Relaxed surfaces of ReTa7RhNb7O40 (Cm)

Miller indices refer to the conventional cell with roughly a = 14.2 Å, b = 11.4 Å, c = 12.3 Å, beta = 90.2°. A slab's termination, or an adsorbate's site, needn't be the most stable one. Unless it was free, the lattice is the bulk crystal's, which may come from another functional.

A (101) slab (21 Nb, 120 O, 3 Re, 3 Rh and 21 Ta atoms), relaxed in r2SCAN with the first 83 atoms held:
168
Lattice="11.3806 0 0 0 18.8311 0 0 0 28.8528" pbc="T T F"
O 4.208 12.082 11.741
O 7.173 12.082 11.741
O 2.737 4.052 11.8
O 8.644 4.052 11.8
O 4.316 16.974 11.834
O 7.064 16.974 11.834
O 1.336 17.214 11.821
O 10.044 17.214 11.821
O 1.459 12.169 11.903
O 9.921 12.169 11.903
Nb 2.782 10.548 11.96
Nb 8.599 10.548 11.96
O 4.283 9.301 12.084
O 7.098 9.301 12.084
O 1.445 9.372 12.135
O 9.935 9.372 12.135
O 4.356 6.584 12.283
O 7.025 6.584 12.283
Rh 0 8.034 12.318
O 4.167 1.779 12.433
O 7.214 1.779 12.433
Nb 5.69 8.113 12.396
O 1.405 1.662 12.466
O 9.975 1.662 12.466
O 1.397 6.634 12.51
O 9.984 6.634 12.51
O 5.69 14.648 12.519
O 0 14.741 12.495
Ta 2.853 5.645 12.813
Ta 8.527 5.645 12.813
Nb 0 16.518 13.042
Nb 5.69 16.399 13.272
Re 0 1.401 13.419
Ta 5.69 1.351 13.445
O 5.69 18.364 13.791
O 2.883 11.007 13.945
O 8.497 11.007 13.945
O 0 18.589 13.951
O 5.69 8.164 14.303
O 0 8.256 14.289
O 1.381 16.306 14.39
O 9.999 16.306 14.39
O 4.261 16.037 14.498
O 7.12 16.037 14.498
O 2.975 5.199 14.605
O 8.406 5.199 14.605
O 0 2.477 14.765
O 5.69 2.306 14.963
O 2.685 13.858 15.019
O 8.695 13.858 15.019
Ta 2.795 12.06 15.438
Ta 8.586 12.06 15.438
Nb 2.696 15.79 15.572
Nb 8.684 15.79 15.572
Ta 0 7.704 16.013
Ta 5.69 7.73 16.124
O 1.482 6.69 16.375
O 9.898 6.69 16.375
O 2.953 17.491 16.433
O 8.427 17.491 16.433
O 4.231 6.777 16.537
O 7.149 6.777 16.537
O 1.374 11.581 16.468
O 10.007 11.581 16.468
O 4.354 11.822 16.454
O 7.027 11.822 16.454
Nb 2.909 5.155 16.593
Nb 8.472 5.155 16.593
O 1.408 3.908 16.717
O 9.973 3.908 16.717
O 4.245 3.98 16.769
O 7.135 3.98 16.769
O 1.335 1.191 16.916
O 10.046 1.191 16.916
Rh 5.69 2.641 16.952
Nb 0 2.72 17.029
O 4.294 1.241 17.144
O 7.087 1.241 17.144
O 4.285 15.101 17.1
O 7.096 15.101 17.1
O 1.523 15.217 17.067
O 9.857 15.217 17.067
O 0 9.255 17.153
O 1.347 13.735 6.851
O 10.034 13.735 6.851
O 5.69 2.967 7.139
O 0 2.94 7.315
O 4.177 10.93 7.542
O 7.204 10.93 7.542
Nb 0 12.975 7.626
O 1.318 11.135 7.689
O 10.062 11.135 7.689
O 4.279 8.218 7.798
O 7.101 8.218 7.798
O 1.567 8.322 8.004
O 9.813 8.322 8.004
Rh 5.69 11.787 8.145
Ta 2.593 10.029 8.187
Ta 8.788 10.029 8.187
O 5.69 5.728 8.327
Re 5.69 7.521 8.498
O 0 5.572 8.558
Ta 0 7.477 8.635
Nb 5.69 3.712 8.656
Nb 0 3.612 8.872
O 2.842 16.442 9.405
O 8.538 16.442 9.405
O 5.69 13.107 9.462
O 0 13.397 9.625
O 4.249 3.065 9.657
O 7.131 3.065 9.657
O 1.478 2.869 9.805
O 9.902 2.869 9.805
O 2.762 10.348 9.966
O 8.619 10.348 9.966
O 5.69 7.876 10.173
O 2.954 0.553 10.311
O 8.427 0.553 10.311
O 0 7.822 10.354
Ta 2.897 17.482 10.785
Ta 8.484 17.482 10.785
Nb 2.988 2.335 10.889
Nb 8.392 2.335 10.889
Ta 0 13.139 11.427
Ta 5.69 13.063 11.379
O 5.69 9.365 17.013
Ta 2.84 0.257 17.449
Ta 8.541 0.257 17.449
Nb 5.69 11.115 17.767
Nb 0 11.041 17.9
Re 5.69 14.779 18.047
Ta 0 14.749 18.069
O 0 12.875 18.496
O 2.747 5.515 18.571
O 8.634 5.515 18.571
O 5.69 13.104 18.595
O 0 3.082 18.949
O 5.69 3.157 18.889
O 4.327 10.569 19.023
O 7.053 10.569 19.023
O 1.386 10.45 19.155
O 9.994 10.45 19.155
O 2.738 0.233 19.349
O 8.643 0.233 19.349
O 5.69 15.822 19.381
O 0 15.728 19.503
Nb 2.899 9.798 20.031
Nb 8.481 9.798 20.031
Ta 2.831 5.926 20.311
Ta 8.549 5.926 20.311
O 2.908 7.81 20.355
O 8.473 7.81 20.355
Ta 5.69 3.535 20.604
Ta 0 3.568 20.722
O 4.357 5.045 20.885
O 7.024 5.045 20.885
O 1.314 5.061 20.991
O 10.067 5.061 20.991
Nb 2.825 1.172 21.058
Nb 8.555 1.172 21.058
O 4.326 2.317 21.222
O 7.055 2.317 21.222
O 1.345 2.374 21.331
O 10.035 2.374 21.331
O 2.931 10.502 21.576
O 8.449 10.502 21.576
O 2.875 0.048 22.324
O 8.505 0.048 22.324

A (010) slab (14 Nb, 80 O, 2 Re, 2 Rh and 14 Ta atoms), relaxed in r2SCAN with the first 72 atoms held:
112
Lattice="12.2727 0 0 0.0725 14.2199 0 0 0 29.3018" pbc="T T F"
O 9.871 0.174 11.806
Nb 11.588 1.003 11.806
O 7.053 1.297 11.806
O 0.995 2.146 11.806
Rh 5.419 2.421 11.806
O 3.697 3.472 11.806
Ta 1.925 3.746 11.806
Ta 8.13 6.807 11.806
O 9.95 7.37 11.806
O 7.04 8.328 11.806
Nb 11.528 8.353 11.806
O 1.299 9.321 11.806
Nb 5.566 9.54 11.806
O 3.697 10.841 11.806
Re 1.975 10.911 11.806
Ta 8.066 13.97 11.806
O 4.478 8.459 13.14
O 11.062 9.68 13.142
O 4.646 1.238 13.202
O 10.878 2.379 13.18
O 0.134 7.309 13.187
O 6.109 10.641 13.213
O 1.426 11.733 13.211
O 0.076 14.145 13.236
O 6.159 3.552 13.251
O 1.442 4.732 13.329
O 7.817 5.816 13.265
O 7.674 12.966 13.288
O 11.277 5.049 14.491
O 5.324 5.891 14.521
Nb 0.688 6.145 14.502
O 2.49 13.974 14.543
Ta 10.414 3.416 14.6
Nb 6.796 4.554 14.587
Ta 4.263 7.402 14.643
O 8.633 10.709 14.613
Ta 4.226 0.292 14.659
O 8.597 3.599 14.689
Ta 10.45 10.526 14.701
Nb 6.833 11.664 14.714
O 2.454 6.864 14.759
O 11.313 12.158 14.811
O 5.361 13.001 14.781
Nb 0.724 13.255 14.8
O 7.638 5.856 16.014
O 1.478 11.842 15.973
O 7.853 12.926 16.037
O 0.098 0.199 16.115
O 6.073 3.532 16.088
O 1.39 4.623 16.091
O 0.04 7.035 16.066
O 4.682 8.348 16.099
O 10.915 9.489 16.122
O 6.195 10.662 16.051
O 4.442 1.349 16.161
O 11.026 2.57 16.16
O 9.914 0.26 17.496
O 7.003 1.218 17.496
Nb 11.492 1.243 17.496
O 1.263 2.211 17.496
Nb 5.53 2.43 17.496
O 3.661 3.731 17.496
Re 1.938 3.801 17.496
Ta 8.03 6.86 17.496
O 9.907 7.284 17.496
Nb 11.624 8.113 17.496
O 7.089 8.407 17.496
O 1.031 9.256 17.496
Rh 5.455 9.531 17.496
O 3.734 10.582 17.496
Ta 1.961 10.856 17.496
Ta 8.166 13.917 17.496
O 0.02 0.198 7.245
O 10.482 9.555 7.383
O 6.98 11.767 7.471
O 4.824 0.652 7.595
O 11.629 11.966 8.639
Nb 0.51 13.556 8.636
Ta 10.498 10.442 8.851
O 2.383 13.765 8.858
Ta 4.212 0.049 9.089
Nb 6.897 11.665 9.154
O 8.729 10.723 9.405
O 5.259 12.672 9.482
O 11.978 0.362 10.129
O 5.851 10.137 10.126
O 11.372 9.245 10.202
O 7.794 13.084 10.222
O 4.625 1.274 10.418
O 7.78 5.825 10.422
O 1.417 11.754 10.441
O 1.406 4.775 10.475
O 1.442 11.885 18.827
O 1.38 4.644 18.86
O 4.661 8.384 18.883
O 7.817 12.935 18.879
O 11.336 2.135 19.1
O 7.758 5.974 19.08
O 5.815 3.027 19.176
O 12.014 7.472 19.173
O 5.223 5.562 19.82
O 8.693 3.613 19.897
Nb 6.861 4.555 20.147
Ta 4.249 7.159 20.213
O 2.347 6.655 20.444
Ta 10.462 3.332 20.451
O 11.593 4.856 20.663
Nb 0.474 6.446 20.666
O 4.861 7.762 21.707
O 6.944 4.657 21.831
O 10.446 2.445 21.918
O 0.056 7.308 22.057

A (001) slab (7 Nb, 40 O, 1 Re, 1 Rh and 7 Ta atoms), relaxed in r2SCAN with the first 24 atoms held:
56
Lattice="9.1067 0 0 1.9956 8.8854 0 0 0 28.4335" pbc="T T F"
Nb 9.337 3.747 11.804
Nb 5.702 8.289 11.804
O 10.124 8.102 12.028
O 4.51 3.61 12.078
O 7.426 4.044 12.639
O 5.573 6.359 12.639
O 9.174 1.923 12.819
O 3.887 8.53 12.819
Ta 5.715 4.574 13.026
Ta 0.205 0.164 13.126
O 10.012 4.417 13.61
O 6.504 8.8 13.61
O 5.376 4.303 14.901
O 10.86 8.691 14.943
Ta 4.589 0.093 15.428
Ta 1.096 4.457 15.428
O 4.509 1.849 15.897
O 2.792 3.994 15.897
O 9.887 6.201 16.044
O 8.217 8.288 16.044
O 8.993 3.349 16.283
O 5.238 8.041 16.283
Nb 10.086 8.072 16.517
Nb 4.722 3.779 16.614
O 7.419 2.451 7.637
O 4.018 6.702 7.637
Ta 7.079 2.004 9.272
Ta 3.506 6.468 9.272
O 7.112 0.094 9.479
O 1.65 6.919 9.479
O 5.368 2.579 9.689
O 3.692 4.672 9.689
O 8.39 2.833 10.405
O 4.603 7.565 10.405
Rh 3.69 2.953 10.516
Nb 9.225 7.383 10.524
O 9.143 5.523 11.101
O 7.393 7.71 11.101
O 3.672 1.128 11.248
O 1.905 3.335 11.248
O 8.022 0.951 17.419
O 2.686 7.618 17.419
O 6.371 3.255 17.512
O 4.572 5.503 17.512
Nb 8.181 2.739 17.839
Nb 4.466 7.382 17.839
O 3.641 2.914 18.153
O 9.238 7.394 18.468
O 8.222 4.737 18.728
O 6.424 6.984 18.728
O 2.57 0.038 18.978
O 0.6 2.499 18.978
Ta 2.455 1.965 19.241
Re 8.008 6.409 19.225
O 2.884 2.308 20.874
O 8.155 6.527 20.906

A (110) slab (14 Nb, 80 O, 2 Re, 2 Rh and 14 Ta atoms), relaxed in r2SCAN with the first 66 atoms held:
112
Lattice="9.1067 0 0 -0.0489 12.2726 0 0 0 34.4196" pbc="T T F"
Ta 1.096 10.382 11.741
Ta 5.715 7.98 11.85
O 3.693 4.625 12.011
O 8.366 1.351 12.151
O 0.094 6.037 12.831
O 4.667 12.258 12.857
O 0.78 10.993 13.488
O 5.573 7.588 13.634
Ta 3.523 4.204 13.739
Re 8.127 1.898 13.762
O 8.175 3.621 13.805
O 4.023 2.397 13.984
O 6.609 1.344 14.345
O 1.758 4.412 14.251
Nb 4.431 0.633 14.635
Nb 0.076 5.494 14.618
O 0.264 1.228 14.755
O 4.623 5.27 14.778
O 2.703 0.072 14.933
O 7.441 6.03 15.029
O 5.238 11.226 15.328
O 1.017 6.971 15.376
Nb 0.979 11.46 15.36
Nb 5.702 6.747 15.562
O 8.217 10.986 15.574
O 3.887 7.76 15.806
O 1.753 9.884 15.974
O 6.504 8.551 16.079
O 0.091 4.406 16.335
Ta 2.2 8.066 16.326
Ta 6.584 10.368 16.263
O 4.798 1.388 16.433
O 0.976 0.066 17.091
O 5.652 6.109 17.232
O 6.505 10.832 18.02
O 2.063 7.753 18.084
Ta 4.615 1.871 18.239
Ta 9.084 4.19 18.169
O 4.821 3.644 18.409
O 0.332 2.383 18.596
O 7.434 4.603 18.715
Nb 1.062 0.619 18.845
O 2.895 1.381 18.812
O 1.229 5.257 19.018
Rh 5.635 5.369 19.066
O 5.867 0.946 19.238
O 3.846 6.101 19.488
O 1.882 11.212 19.521
O 8.45 12.237 19.51
O 6.506 7.006 19.769
Nb 2.226 6.733 19.905
Nb 6.718 11.542 19.953
O 0.315 7.567 20.205
O 4.788 10.825 20.165
O 7.372 9.828 20.47
O 2.901 8.536 20.581
Ta 3.092 10.354 20.626
Ta 7.71 7.952 20.736
O 5.689 4.596 20.896
O 1.254 1.322 21.036
O 2.089 6.009 21.716
O 6.663 12.23 21.742
O 2.776 10.964 22.373
O 7.569 7.559 22.52
Re 1.016 1.87 22.647
Ta 5.519 4.176 22.624
O 2.809 1.616 7.48
O 6.943 4.524 7.52
O 8.052 -0.001 8.101
Ta 2.665 1.884 9.178
Ta 7.058 4.251 9.218
O 2.921 3.735 9.495
O 7.453 2.423 9.579
Nb 8.217 0.636 9.657
O 0.929 1.399 9.713
O 5.437 4.626 10.032
O 8.39 5.485 9.952
O 3.885 0.666 10.072
Rh 3.657 5.322 10.271
O 1.855 6.11 10.606
O 6.41 12.162 10.55
O 9.058 11.298 10.691
O 4.491 6.988 10.928
Nb 0.199 6.702 11.051
Nb 4.764 11.633 11.091
O 7.424 7.588 11.299
O 2.812 10.771 11.281
O 0.808 8.559 11.437
O 5.323 9.782 11.436
O 1.155 3.598 22.799
O 6.109 2.399 23.114
O 8.547 1.408 23.247
O 3.744 4.299 23.253
Nb 2.099 5.482 23.431
Nb 6.541 0.583 23.451
O 2.24 1.089 23.636
O 6.567 5.281 23.617
O 0.424 5.885 24.011
O 4.783 0.12 24.08
Nb 3.067 11.418 24.155
O 3.065 6.786 24.381
O 7.434 11.61 24.535
Nb 7.719 6.801 24.568
O 3.785 9.861 24.804
O 5.963 7.737 24.852
O 8.596 8.625 24.921
O 1.4 11.189 25.008
Ta 4.216 8.012 25.314
Ta 8.735 10.421 25.387
O 7.774 6.024 26.084
O 4.021 7.823 27.012
O 8.461 10.558 27.075
